Relaxed structures from a DFT study of Na on Ga's site at the threading screw (c-type) dislocation in GaN (P63mc)

They can include metastable forms and reference structures, such as a clean host or a free molecule. Learned potentials proposed many of the starting structures, and made any amorphous part.

The defect in the dipole's cell (Ga335N336Na, net moment 2 μB), relaxed in r2SCAN:
672
Lattice="17.5781 -19.2567 2.5678 20.6375 19.2567 -2.5087 0 0 10.3674" pbc="T T T"
N 15.374 13.305 -1.38
N 16.966 10.539 -1.333
N 23.311 10.562 -1.303
N 24.892 13.326 -1.29
N 20.138 10.554 -1.239
N 18.541 13.315 -1.181
N 21.718 13.323 -1.156
N 23.288 16.089 -0.984
Ga 13.751 8.702 -0.912
Ga 26.522 8.728 -0.89
N 20.109 16.082 -0.938
Ga 15.344 11.453 -0.792
Ga 15.35 5.957 -0.655
Ga 24.923 5.988 -0.68
Ga 16.943 8.706 -0.679
Ga 23.33 8.727 -0.667
Ga 24.924 11.474 -0.731
Ga 20.136 8.719 -0.596
Ga 18.535 11.461 -0.612
Ga 21.73 11.469 -0.594
Ga 16.93 14.207 -0.561
Ga 18.544 5.967 -0.509
Ga 21.733 5.981 -0.514
Ga 20.124 14.211 -0.452
Ga 23.319 14.218 -0.504
Ga 16.959 3.218 -0.328
Ga 20.144 3.228 -0.28
Ga 23.322 3.247 -0.349
N 4.252 3.229 -0.243
Ga 18.511 16.954 -0.228
Ga 21.699 16.963 -0.217
Ga 12.195 0.486 0.028
Ga 15.384 0.472 -0.011
Ga 18.565 0.472 -0.001
Ga 21.732 0.484 0.008
Ga 24.869 0.521 -0.014
N 32.809 3.206 0.014
N 7.493 3.224 0.073
N 9.239 0.418 0.221
Ga 2.628 2.291 0.239
Ga 23.375 -2.263 0.381
Ga 5.819 2.287 0.372
Ga 34.463 2.258 0.394
N 28.24 -3.174 0.5
Ga 13.821 -2.281 0.471
N 9.055 5.947 0.51
N 31.229 5.961 0.473
Ga 26.548 -2.251 0.621
Ga 31.264 2.246 0.656
N 29.585 3.204 0.651
N 10.622 8.704 0.699
N 29.654 8.728 0.729
Ga 24.968 -5.027 0.782
N 8.941 -3.149 0.777
N 10.734 3.216 0.836
N 7.425 -5.928 0.916
Ga 12.247 -5.034 0.891
Ga 10.633 -2.271 0.936
Ga 9.04 2.397 0.893
Ga 7.388 5.04 0.881
Ga 32.878 5.024 0.852
N 28.066 5.964 0.927
N 12.223 5.947 0.978
N 13.794 8.699 1.044
Ga 10.652 -7.777 1.132
Ga 26.563 -7.789 1.082
N 26.486 8.73 1.065
Ga 28.139 -5.014 1.195
N 31.355 -3.158 1.174
Ga 8.979 7.785 1.153
N 15.391 11.442 1.161
N 24.898 11.494 1.223
N 5.811 -3.169 1.322
N 26.498 3.178 1.335
Ga 29.719 5.03 1.31
N 15.374 5.924 1.301
N 24.905 5.957 1.275
N 16.966 8.69 1.274
N 23.315 8.721 1.286
N 18.552 11.466 1.341
Ga 9.064 -4.999 1.357
N 13.799 3.142 1.443
Ga 10.58 5.039 1.404
N 18.554 5.937 1.446
N 21.732 5.951 1.441
N 20.139 8.709 1.358
N 21.724 11.48 1.36
N 16.971 14.225 1.393
N 23.306 14.249 1.45
Ga 7.478 -7.775 1.494
Ga 29.736 -7.794 1.453
N 34.507 -3.17 1.533
Ga 12.161 7.793 1.542
Ga 28.119 7.806 1.54
N 20.134 14.235 1.501
Ga 29.697 -2.222 1.55
N 16.973 3.171 1.629
N 23.334 3.189 1.608
Ga 31.317 -5.042 1.696
N 7.165 -0.385 1.683
N 28.209 0.377 1.719
N 20.155 3.184 1.675
Ga 13.754 10.536 1.653
Ga 26.523 10.564 1.714
N 18.538 16.989 1.725
N 21.709 16.996 1.737
Ga 5.875 -5.039 1.786
N 4.164 -0.398 1.82
Ga 28.133 2.316 1.825
Ga 26.532 5.063 1.808
Ga 15.347 7.786 1.843
Ga 24.932 7.813 1.845
Ga 7.395 -2.268 1.897
N 1.019 -0.415 1.862
N 32.862 -0.381 1.89
N 36.058 -0.417 1.934
N 15.405 0.401 1.944
N 24.963 0.425 1.949
Ga 13.753 5.035 1.872
Ga 16.95 10.527 1.898
Ga 23.333 10.559 1.927
Ga 15.367 13.253 1.851
Ga 24.926 13.313 1.938
N 12.231 0.296 1.976
N 18.584 0.425 1.956
N 21.77 0.432 1.966
Ga 18.545 7.793 1.999
Ga 21.739 7.807 2.001
Ga 20.139 10.547 1.991
Ga 18.54 13.287 2.048
N 29.456 -0.282 2.102
Ga 12.228 2.231 2.062
Ga 16.952 5.045 2.098
Ga 23.338 5.064 2.08
Ga 21.731 13.301 2.073
Ga 4.244 -2.286 2.196
Ga 32.893 -2.3 2.171
N 2.621 2.342 2.194
Ga 20.146 5.053 2.161
Ga 23.317 16.053 2.243
N 15.392 -16.042 2.31
N 18.609 -16.031 2.252
N 17.012 -2.33 2.269
N 20.207 -2.32 2.255
N 23.415 -2.314 2.34
Ga 8.801 0.343 2.316
Ga 15.384 2.291 2.316
Ga 24.936 2.323 2.275
N 5.811 2.362 2.32
Ga 20.123 16.04 2.289
N 13.826 -2.355 2.421
Ga 18.565 2.301 2.394
Ga 21.75 2.311 2.391
N 34.438 2.329 2.353
N 16.996 -13.306 2.49
N 20.218 -13.301 2.499
N 18.612 -5.067 2.461
N 21.822 -5.053 2.519
N 13.785 -13.298 2.649
N 18.609 -10.581 2.616
N 16.983 -7.803 2.64
N 20.24 -7.797 2.628
N 15.406 -5.071 2.564
N 26.639 -2.33 2.601
Ga 2.596 0.461 2.598
Ga 5.715 0.463 2.602
N 23.432 -13.296 2.69
N 15.394 -10.56 2.655
N 21.826 -10.553 2.659
N 23.431 -7.797 2.739
N 25.013 -5.046 2.739
Ga 13.844 -0.462 2.744
Ga 17.004 -0.456 2.694
Ga 20.177 -0.448 2.697
Ga 23.357 -0.432 2.724
Ga 26.542 -0.424 2.727
Ga 34.48 0.437 2.703
Ga 31.368 0.541 2.702
Ga 37.652 0.452 2.675
N 31.233 2.408 2.654
Ga 17.017 -16.972 2.807
N 13.795 -7.815 2.771
N 12.227 -5.092 2.844
N 7.43 5.049 2.834
N 32.842 5.068 2.807
N 25.022 -10.553 2.913
N 12.195 -10.542 2.899
N 10.68 -2.426 2.892
N 8.966 2.257 2.856
N 26.61 -7.797 3.038
Ga 18.614 -3.213 2.967
Ga 21.798 -3.194 3.008
Ga 4.202 3.21 2.984
Ga 15.42 -14.227 3.123
Ga 18.607 -14.213 3.058
Ga 21.79 -14.217 3.148
N 10.602 -7.775 3.088
Ga 15.444 -3.215 3.054
Ga 10.716 -0.544 3.093
N 9.039 7.764 3.11
Ga 17.013 -11.474 3.223
Ga 20.205 -11.467 3.227
Ga 18.613 -8.716 3.222
Ga 17.025 -5.963 3.188
Ga 20.209 -5.953 3.169
N 28.201 -5.061 3.154
Ga 24.989 -3.172 3.188
Ga 32.884 3.199 3.231
Ga 15.425 -8.725 3.322
Ga 21.802 -8.711 3.307
Ga 23.381 -5.948 3.306
N 9.007 -5 3.317
Ga 7.374 3.178 3.283
N 29.636 5.033 3.269
Ga 13.837 -11.466 3.377
Ga 23.377 -11.462 3.397
N 29.787 -7.799 3.409
Ga 13.86 -5.983 3.368
Ga 12.31 -3.252 3.351
N 10.631 4.975 3.363
Ga 24.969 -8.71 3.535
N 7.429 -7.758 3.451
N 29.917 -2.48 3.509
N 12.208 7.755 3.499
N 28.067 7.795 3.497
Ga 12.245 -8.706 3.558
Ga 26.547 -5.956 3.609
N 31.41 -5.088 3.645
N 13.794 10.53 3.609
Ga 10.657 -11.463 3.675
Ga 10.662 -5.943 3.715
N 5.843 -4.988 3.744
Ga 28.168 -3.244 3.72
Ga 8.975 5.931 3.733
Ga 31.298 5.951 3.698
N 26.486 10.563 3.669
N 27.984 2.262 3.788
N 13.799 4.993 3.829
N 26.47 5.042 3.765
N 15.38 7.768 3.798
N 24.898 7.802 3.8
N 15.379 13.299 3.804
Ga 9.066 -8.697 3.895
Ga 28.145 -8.714 3.873
N 7.431 -2.189 3.856
Ga 29.661 3.223 3.88
Ga 10.57 8.7 3.927
N 16.968 10.536 3.851
N 20.139 10.553 3.944
N 23.312 10.562 3.881
N 24.894 13.327 3.894
Ga 29.742 -5.975 4.045
Ga 9.08 -3.186 3.975
N 12.241 2.186 4.008
Ga 10.567 3.151 4.008
N 23.311 5.041 4.033
N 18.556 7.782 3.951
N 21.727 7.796 3.953
Ga 29.707 8.72 3.957
N 18.544 13.313 4.003
N 21.72 13.323 4.028
Ga 7.478 -5.939 4.144
N 32.971 -2.272 4.119
Ga 29.747 -0.721 4.129
N 16.97 5.017 4.051
N 20.144 5.031 4.114
N 4.254 -2.242 4.152
N 24.888 2.289 4.228
Ga 12.157 5.94 4.205
Ga 28.113 5.978 4.155
N 20.112 16.082 4.245
N 23.29 16.09 4.2
N 15.385 2.255 4.269
N 18.563 2.272 4.347
N 21.736 2.281 4.344
Ga 13.751 8.7 4.272
Ga 26.524 8.729 4.293
Ga 31.388 -3.321 4.421
Ga 15.346 11.449 4.392
Ga 5.889 -3.19 4.544
N 5.871 0.509 4.539
Ga 15.349 5.955 4.528
Ga 24.925 5.989 4.504
Ga 16.944 8.704 4.504
Ga 23.331 8.727 4.516
Ga 24.926 11.474 4.452
N 16.979 -0.481 4.648
N 2.647 0.489 4.55
N 37.661 0.48 4.629
Ga 26.507 3.268 4.564
Ga 20.137 8.718 4.588
Ga 18.536 11.459 4.571
Ga 21.731 11.469 4.59
Ga 16.933 14.205 4.623
N 13.777 -0.499 4.702
N 20.167 -0.473 4.651
N 23.336 -0.469 4.678
N 26.461 -0.456 4.696
N 31.256 0.391 4.67
N 34.463 0.466 4.656
Ga 13.753 3.21 4.661
Ga 18.545 5.966 4.675
Ga 21.735 5.98 4.67
Ga 20.126 14.211 4.731
Ga 23.32 14.218 4.679
N 17.004 -16.926 4.763
Ga 34.518 -3.233 4.759
Ga 23.328 3.246 4.836
N 18.602 -3.216 4.921
Ga 7.513 -0.445 4.912
Ga 27.995 0.608 4.904
N 4.267 3.209 4.94
Ga 16.959 3.217 4.855
Ga 20.147 3.227 4.903
N 18.606 -14.181 5.012
N 15.39 -3.223 5.009
N 21.816 -3.211 4.963
Ga 4.255 -0.459 5.049
Ga 18.515 16.954 4.955
Ga 21.701 16.963 4.967
N 15.396 -14.196 5.076
N 21.812 -14.183 5.099
N 17.004 -5.946 5.127
N 20.218 -5.941 5.108
Ga 1.051 -0.463 5.089
Ga 32.874 -0.52 5.107
N 10.499 -0.431 5.08
N 16.982 -11.462 5.16
N 20.236 -11.457 5.164
N 18.612 -8.708 5.195
N 21.847 -8.725 5.241
N 25.032 -3.207 5.15
Ga 36.075 -0.478 5.157
Ga 12.213 0.477 5.186
Ga 15.392 0.471 5.168
Ga 18.572 0.471 5.183
Ga 21.745 0.484 5.193
Ga 24.894 0.52 5.161
N 32.803 3.204 5.195
N 13.792 -11.455 5.332
N 15.377 -8.727 5.256
N 13.797 -5.97 5.325
N 23.426 -5.963 5.262
N 12.178 -3.218 5.312
N 7.504 3.218 5.258
N 23.426 -11.46 5.351
Ga 2.633 2.288 5.421
Ga 15.418 -16.062 5.536
Ga 18.601 -16.045 5.483
N 12.19 -8.706 5.512
N 25.03 -8.719 5.489
Ga 17.011 -2.289 5.497
Ga 20.196 -2.284 5.482
N 9.307 0.319 5.466
N 10.602 -11.466 5.631
N 26.627 -5.954 5.568
Ga 23.383 -2.266 5.566
Ga 5.834 2.272 5.551
Ga 34.453 2.251 5.58
Ga 17.01 -13.297 5.735
Ga 20.199 -13.29 5.745
N 10.589 -5.939 5.675
Ga 18.612 -5.048 5.705
N 28.263 -3.166 5.682
Ga 13.834 -2.286 5.653
N 9.058 5.947 5.693
N 31.224 5.963 5.657
Ga 18.609 -10.566 5.829
N 28.205 -8.728 5.83
Ga 17.003 -7.793 5.85
Ga 20.224 -7.787 5.837
Ga 15.436 -5.047 5.812
Ga 21.791 -5.035 5.766
Ga 26.57 -2.254 5.817
N 29.582 3.22 5.831
Ga 13.838 -13.302 5.876
Ga 23.375 -13.302 5.919
Ga 15.43 -10.549 5.903
Ga 21.79 -10.543 5.906
N 9.014 -8.702 5.85
Ga 31.257 2.292 5.883
N 10.626 8.703 5.884
N 29.65 8.73 5.914
Ga 13.847 -7.806 6.022
Ga 23.38 -7.796 5.988
N 29.793 -5.955 6.002
Ga 24.973 -5.026 5.969
N 8.957 -3.154 5.957
N 10.733 3.218 6.008
Ga 32.874 5.029 6.037
Ga 24.975 -10.552 6.142
Ga 12.244 -10.545 6.127
N 7.429 -5.928 6.101
Ga 12.256 -5.044 6.078
Ga 10.656 -2.278 6.089
Ga 9.051 2.397 6.068
Ga 7.395 5.036 6.064
N 28.063 5.967 6.11
N 12.224 5.947 6.162
N 13.796 8.699 6.228
N 26.484 8.733 6.249
Ga 10.656 -7.779 6.315
Ga 26.564 -7.788 6.266
Ga 8.983 7.783 6.336
N 15.394 11.442 6.345
Ga 28.147 -5.01 6.382
N 31.381 -3.175 6.352
N 24.896 11.497 6.407
Ga 9.071 -4.999 6.54
N 5.815 -3.169 6.504
N 26.512 3.171 6.519
Ga 29.713 5.038 6.499
N 15.376 5.927 6.484
N 24.908 5.954 6.459
N 16.967 8.691 6.458
N 20.141 8.709 6.541
N 23.315 8.721 6.47
N 18.554 11.466 6.524
N 21.725 11.48 6.543
Ga 29.737 -7.795 6.637
N 13.801 3.151 6.621
Ga 10.581 5.04 6.581
N 18.556 5.938 6.629
N 21.734 5.95 6.624
N 16.974 14.225 6.576
N 23.306 14.25 6.633
Ga 7.48 -7.776 6.678
N 34.514 -3.172 6.716
Ga 12.163 7.793 6.725
Ga 28.116 7.808 6.725
N 20.136 14.235 6.685
Ga 29.743 -2.232 6.756
N 16.974 3.175 6.812
N 23.341 3.187 6.792
Ga 13.758 10.537 6.837
Ga 31.325 -5.048 6.884
N 7.176 -0.385 6.874
N 28.313 0.356 6.86
N 20.158 3.186 6.858
Ga 26.521 10.567 6.898
N 18.542 16.99 6.908
N 21.709 16.997 6.921
Ga 5.877 -5.039 6.97
N 1.021 -0.415 7.045
N 4.167 -0.399 6.999
Ga 28.147 2.307 7.031
Ga 26.535 5.061 6.996
Ga 15.349 7.788 7.027
Ga 24.933 7.812 7.029
Ga 15.369 13.253 7.035
Ga 7.402 -2.28 7.077
N 32.869 -0.384 7.072
N 36.06 -0.416 7.115
N 12.236 0.333 7.149
N 15.405 0.412 7.125
N 18.587 0.431 7.138
N 21.78 0.435 7.149
N 24.994 0.421 7.122
Ga 13.756 5.04 7.055
Ga 16.952 10.528 7.082
Ga 23.333 10.559 7.111
Ga 24.926 13.316 7.122
N 29.571 -0.288 7.227
Ga 12.221 2.262 7.236
Ga 18.547 7.793 7.182
Ga 21.74 7.806 7.184
Ga 20.14 10.547 7.175
Ga 18.542 13.286 7.232
Ga 16.953 5.048 7.281
Ga 20.148 5.055 7.344
Ga 23.34 5.063 7.264
Ga 21.732 13.3 7.257
N 18.61 -16.04 7.436
Ga 4.245 -2.286 7.38
N 20.209 -2.309 7.437
Ga 32.903 -2.304 7.359
N 2.624 2.343 7.378
Ga 23.316 16.054 7.427
N 15.38 -16.059 7.492
N 17.01 -2.317 7.451
N 23.43 -2.299 7.521
Ga 8.78 0.358 7.495
Ga 15.384 2.3 7.499
Ga 24.945 2.319 7.459
N 34.436 2.331 7.539
N 5.818 2.363 7.501
Ga 20.125 16.04 7.473
N 13.813 -2.324 7.605
Ga 18.566 2.305 7.577
Ga 21.753 2.313 7.575
N 16.968 -13.347 7.681
N 20.247 -13.342 7.691
N 18.608 -10.803 7.687
N 16.779 -7.69 7.706
N 20.444 -7.683 7.693
N 18.611 -5.058 7.656
N 21.846 -5.005 7.711
N 13.778 -13.302 7.833
N 15.38 -5.019 7.756
N 26.655 -2.337 7.789
Ga 2.598 0.461 7.78
Ga 5.707 0.466 7.787
N 23.44 -13.303 7.876
N 15.389 -10.559 7.855
N 21.829 -10.555 7.859
N 23.478 -7.8 7.936
N 25.023 -5.043 7.922
Ga 13.849 -0.439 7.93
Ga 17.007 -0.447 7.876
Ga 20.18 -0.442 7.879
Ga 23.371 -0.423 7.907
Ga 26.559 -0.437 7.94
Ga 34.483 0.437 7.888
Ga 31.375 0.537 7.896
Ga 37.654 0.453 7.858
N 31.23 2.415 7.852
Ga 17.014 -16.974 7.989
N 13.745 -7.81 7.97
N 12.209 -5.067 8.03
N 8.983 2.226 8.036
N 7.44 5.036 8.018
N 32.842 5.072 7.992
N 25.03 -10.557 8.098
N 12.186 -10.542 8.084
Ga 18.613 -3.208 8.149
N 10.66 -2.358 8.058
Ga 18.608 -14.21 8.231
N 26.629 -7.797 8.222
Ga 15.432 -3.185 8.241
Ga 21.808 -3.168 8.194
Ga 4.204 3.21 8.168
Ga 15.406 -14.245 8.309
Ga 21.807 -14.238 8.334
N 10.582 -7.766 8.272
Ga 20.229 -5.957 8.339
N 28.206 -5.06 8.34
Ga 10.807 -0.496 8.268
N 9.038 7.762 8.294
Ga 17.029 -11.483 8.395
Ga 20.187 -11.477 8.4
Na 18.616 -8.708 8.373
Ga 17.002 -5.967 8.358
Ga 24.993 -3.172 8.372
Ga 32.884 3.204 8.422
Ga 15.422 -8.697 8.494
Ga 21.804 -8.687 8.479
Ga 13.853 -5.971 8.541
Ga 23.384 -5.947 8.478
N 9.005 -4.978 8.502
Ga 12.295 -3.226 8.524
Ga 7.376 3.166 8.476
N 10.633 4.974 8.545
N 29.631 5.029 8.459
Ga 13.834 -11.464 8.559
Ga 23.379 -11.464 8.578
N 7.424 -7.751 8.635
N 29.795 -7.798 8.593
Ga 12.221 -8.704 8.743
Ga 24.992 -8.713 8.719
N 29.926 -2.484 8.689
N 12.208 7.757 8.683
N 28.066 7.794 8.681
Ga 26.553 -5.955 8.791
N 31.415 -5.087 8.833
N 13.793 10.532 8.793
Ga 10.653 -11.463 8.859
Ga 10.654 -5.935 8.9
N 5.842 -4.979 8.928
Ga 28.185 -3.241 8.908
Ga 8.978 5.929 8.919
Ga 31.295 5.949 8.883
N 26.484 10.563 8.853
N 7.424 -2.163 9.038
N 27.965 2.24 8.978
N 13.801 4.995 9.013
N 26.465 5.039 8.95
N 15.38 7.77 8.982
N 24.896 7.802 8.983
Ga 9.057 -8.694 9.08
Ga 28.155 -8.713 9.058
Ga 29.637 3.215 9.071
N 18.555 7.784 9.135
N 21.726 7.797 9.137
Ga 10.569 8.7 9.11
Ga 29.706 8.719 9.141
Ga 29.746 -5.974 9.228
Ga 9.067 -3.163 9.169
N 12.253 2.195 9.185
Ga 10.604 3.169 9.23
N 16.97 5.019 9.235
N 23.308 5.042 9.217
Ga 7.477 -5.931 9.327
N 32.978 -2.274 9.307
N 4.251 -2.237 9.336
Ga 29.73 -0.707 9.325
N 20.142 5.032 9.297
Ga 28.109 5.976 9.34
N 24.875 2.286 9.409
Ga 12.161 5.944 9.39
N 15.386 2.256 9.453
N 18.561 2.273 9.53
N 21.729 2.282 9.528
Ga 31.386 -3.313 9.604
Ga 5.889 -3.18 9.731
N 2.64 0.494 9.734
N 5.839 0.529 9.717
Ga 26.503 3.254 9.744
N 16.971 -0.479 9.831
N 20.156 -0.473 9.833
N 34.485 0.472 9.841
N 37.666 0.484 9.812
Ga 13.759 3.213 9.849
N 17.003 -16.924 9.947
Ga 34.522 -3.234 9.943
N 13.759 -0.489 9.886
N 23.315 -0.468 9.86
N 26.397 -0.472 9.895
N 31.299 0.4 9.859
N 18.596 -3.215 10.104
Ga 7.476 -0.407 10.116
Ga 28.003 0.507 10.099
N 18.606 -14.182 10.19
N 15.381 -3.211 10.197
N 21.808 -3.205 10.151
Ga 4.244 -0.453 10.237
N 10.428 -0.351 10.224
N 15.394 -14.194 10.265
N 21.816 -14.182 10.288
N 16.993 -5.954 10.324
N 20.22 -5.953 10.306
N 25.016 -3.214 10.332
Ga 1.051 -0.462 10.274
Ga 32.892 -0.512 10.282
Ga 36.084 -0.477 10.343
N 17 -11.453 10.361
N 20.216 -11.449 10.364
N 21.83 -8.704 10.446
N 23.425 -5.959 10.439
N 23.425 -11.461 10.533
N 13.794 -11.448 10.513
N 15.388 -8.701 10.46
N 13.785 -5.955 10.502
N 12.153 -3.196 10.487
N 18.608 -8.699 10.588
Ga 15.418 -16.06 10.721
Ga 18.602 -16.043 10.662
N 12.183 -8.704 10.699
N 25.031 -8.721 10.676
Ga 17.007 -2.287 10.682
Ga 20.188 -2.282 10.665
N 10.601 -11.467 10.816
N 26.621 -5.957 10.752
Ga 17.013 -13.295 10.902
Ga 20.197 -13.289 10.911
N 10.583 -5.935 10.86
Ga 18.609 -5.05 10.872
Ga 21.791 -5.034 10.931
Ga 18.608 -10.52 11.008
N 9.012 -8.701 11.035
N 28.204 -8.728 11.015
Ga 17.032 -7.801 11.033
Ga 20.188 -7.8 11.02
Ga 15.428 -5.042 10.977
Ga 13.837 -13.296 11.06
Ga 23.379 -13.305 11.101
Ga 15.432 -10.54 11.069
Ga 21.787 -10.54 11.071
Ga 13.836 -7.795 11.185
Ga 23.385 -7.791 11.152
N 29.789 -5.954 11.185
Ga 24.973 -10.554 11.325
Ga 12.244 -10.545 11.31
